Relaxed point defects in Ti8CN4 (P-4m2)

Each is one defect in a periodic cell, named by the atoms that it adds and removes. Nearby atoms may have rearranged, and its site needn't be the most stable one. Unless it was free, the lattice is the bulk crystal's, which may come from another functional.

One interstitial H atom (C4HN16Ti32), relaxed in r2SCAN with the lattice free:
53
Lattice="8.3661 0 0 -4.1831 -4.2189 8.6064 -16.7322 -16.8757 17.2128" pbc="T T T"
Ti 0.002 -2.106 4.172
Ti 4.185 -2.106 4.174
N 0.002 -4.206 4.301
Ti -2.09 -4.209 4.433
Ti 2.095 -4.209 4.433
Ti -4.181 -4.223 6.395
Ti 0.002 -4.193 6.394
Ti -2.085 -6.325 6.522
Ti 2.089 -6.325 6.522
N -2.09 -4.21 6.459
N 2.095 -4.21 6.459
Ti -2.09 -4.213 8.457
Ti 2.095 -4.213 8.457
C -8.364 -8.44 8.61
C -4.181 -8.434 8.611
N -2.088 -6.325 8.598
N 2.093 -6.325 8.598
Ti -4.181 -6.325 8.742
Ti 0.002 -6.325 8.743
N -4.181 -6.325 10.747
Ti -2.089 -6.325 10.662
N 0.002 -6.325 10.749
Ti 2.093 -6.325 10.662
N -4.181 -10.544 10.759
Ti -4.181 -8.435 10.817
Ti 0.002 -8.434 10.813
Ti -8.364 -10.544 12.787
Ti -4.181 -10.544 12.799
N 0.002 -8.434 12.905
Ti -10.454 -12.66 13.039
Ti -6.273 -12.66 13.039
Ti -12.547 -12.676 15
Ti -8.364 -12.646 15.002
H -4.181 -10.544 15.028
Ti -10.446 -14.763 15.14
Ti -6.281 -14.763 15.14
N -10.454 -12.659 15.066
N -6.273 -12.659 15.066
Ti -10.454 -12.656 17.064
Ti -6.273 -12.656 17.064
C -16.73 -16.873 17.218
C -12.547 -16.867 17.217
N -10.453 -14.763 17.213
N -6.274 -14.763 17.213
Ti -12.547 -14.763 17.357
Ti -8.364 -14.763 17.362
Ti -10.455 -14.763 19.285
Ti -6.273 -14.763 19.285
Ti -12.547 -16.873 19.42
Ti -8.364 -16.872 19.424
N -12.547 -14.763 19.36
N -16.73 -16.882 21.514
N -12.547 -16.873 21.511

One Ti vacancy (C5N20Ti39), relaxed in r2SCAN:
64
Lattice="8.3961 -4.198 0 4.198 8.3961 0 0 4.198 8.6202" pbc="T T T"
N 6.308 -2.094 0.005
C 0.017 0.016 0.02
C 4.18 0.017 0.019
C 8.414 -0.016 0.016
N 6.284 2.093 0.011
N 10.499 2.102 0.001
C 4.18 4.182 0.022
C 8.396 4.197 0.005
N 6.293 6.296 0.007
Ti 8.407 2.093 0.144
Ti 4.196 6.298 0.145
Ti 8.387 6.303 0.144
Ti 8.428 -2.098 0.191
Ti 4.163 2.099 0.2
Ti 6.254 -2.097 2.082
Ti 6.342 2.093 2.087
Ti 10.502 2.069 2.05
N 4.196 6.298 2.15
Ti 6.286 6.327 2.053
N 8.372 6.307 2.149
N 8.349 -2.098 2.16
Ti 4.164 0.028 2.218
Ti 8.426 -0.028 2.214
N 4.247 2.098 2.166
N 8.42 2.091 2.153
Ti 4.184 4.174 2.213
Ti 8.394 4.199 2.217
Ti 4.213 8.419 2.21
Ti 8.428 -2.1 4.139
Ti 4.175 2.096 4.148
Ti 8.409 2.095 4.185
Ti 4.187 6.297 4.177
Ti 8.386 6.307 4.176
N 4.171 0.022 4.302
N 8.419 -0.024 4.292
N 4.179 4.176 4.294
N 8.393 4.203 4.307
N 4.225 8.415 4.291
Ti 6.298 -0.001 4.428
Ti 6.292 4.185 4.444
Ti 10.499 4.244 4.426
Ti 2.105 4.231 4.465
Ti 6.291 8.336 4.48
Ti 8.397 -0.014 6.394
Ti 4.201 4.186 6.402
Ti 8.395 4.214 6.399
Ti 4.193 8.411 6.398
Ti 8.397 8.396 6.406
N 6.301 0.007 6.469
N 2.1 4.189 6.479
N 6.295 4.193 6.48
N 10.496 4.21 6.464
Ti 2.103 6.302 6.477
N 6.292 8.391 6.491
Ti 6.327 2.099 6.559
Ti 6.271 6.291 6.569
Ti 10.489 6.309 6.553
Ti 6.296 10.486 6.56
Ti 2.096 4.245 8.465
Ti 6.297 4.198 8.485
Ti 10.496 4.156 8.459
N 2.099 6.299 8.473
Ti 6.294 8.381 8.486
Ti 10.496 8.41 8.474

One N vacancy (C5N19Ti40), relaxed in r2SCAN:
64
Lattice="8.3961 -4.198 0 4.198 8.3961 0 0 4.198 8.6202" pbc="T T T"
N 6.293 -2.098 0.01
C 4.176 0.022 0.004
C 8.418 -0.022 0.004
N 6.301 2.098 0.01
C 8.396 4.197 0.001
Ti 8.333 -2.1 0.144
Ti 4.26 2.099 0.143
Ti 8.389 2.096 0.144
Ti 4.198 6.297 0.136
Ti 8.403 6.299 0.146
Ti 6.298 -2.091 2.08
Ti 6.297 2.088 2.078
Ti 10.501 2.131 2.074
N 4.199 6.297 2.147
Ti 6.29 6.267 2.077
N 8.399 -2.099 2.155
Ti 4.162 0.006 2.209
Ti 8.431 -0.008 2.209
Ti 2.099 2.1 2.175
N 4.196 2.1 2.153
N 8.397 2.097 2.151
Ti 4.167 4.19 2.202
Ti 8.395 4.198 2.219
N 8.393 6.298 2.152
Ti 4.231 8.405 2.204
Ti 8.392 -2.097 4.195
Ti 4.204 2.101 4.19
Ti 8.398 2.101 4.185
Ti 4.195 6.296 4.185
Ti 8.396 6.293 4.182
N 8.391 0.005 4.31
N 4.202 4.2 4.31
N 8.394 4.199 4.31
N 4.203 8.394 4.31
N 8.396 8.391 4.309
Ti 6.296 -0.001 4.433
Ti 2.1 4.191 4.427
Ti 6.294 4.2 4.44
Ti 10.499 4.199 4.43
Ti 6.297 8.402 4.435
Ti 8.401 0.036 6.411
Ti 4.191 4.229 6.418
Ti 8.405 4.168 6.416
Ti 2.099 6.297 6.447
Ti 4.191 8.361 6.412
Ti 8.397 8.395 6.399
N 6.298 0 6.467
Ti 6.266 2.104 6.541
N 2.1 4.202 6.468
N 6.297 4.199 6.474
N 10.495 4.195 6.467
Ti 6.329 6.292 6.543
Ti 10.505 6.296 6.54
N 6.296 8.395 6.47
Ti 6.287 10.495 6.544
Ti 2.099 4.137 8.479
Ti 6.297 4.198 8.484
Ti 10.495 4.259 8.477
Ti 6.295 8.404 8.476
Ti 10.497 8.389 8.473
C 0.022 4.22 8.617
N 10.495 6.3 8.609
C 4.176 8.374 8.617
N 6.297 10.492 8.609
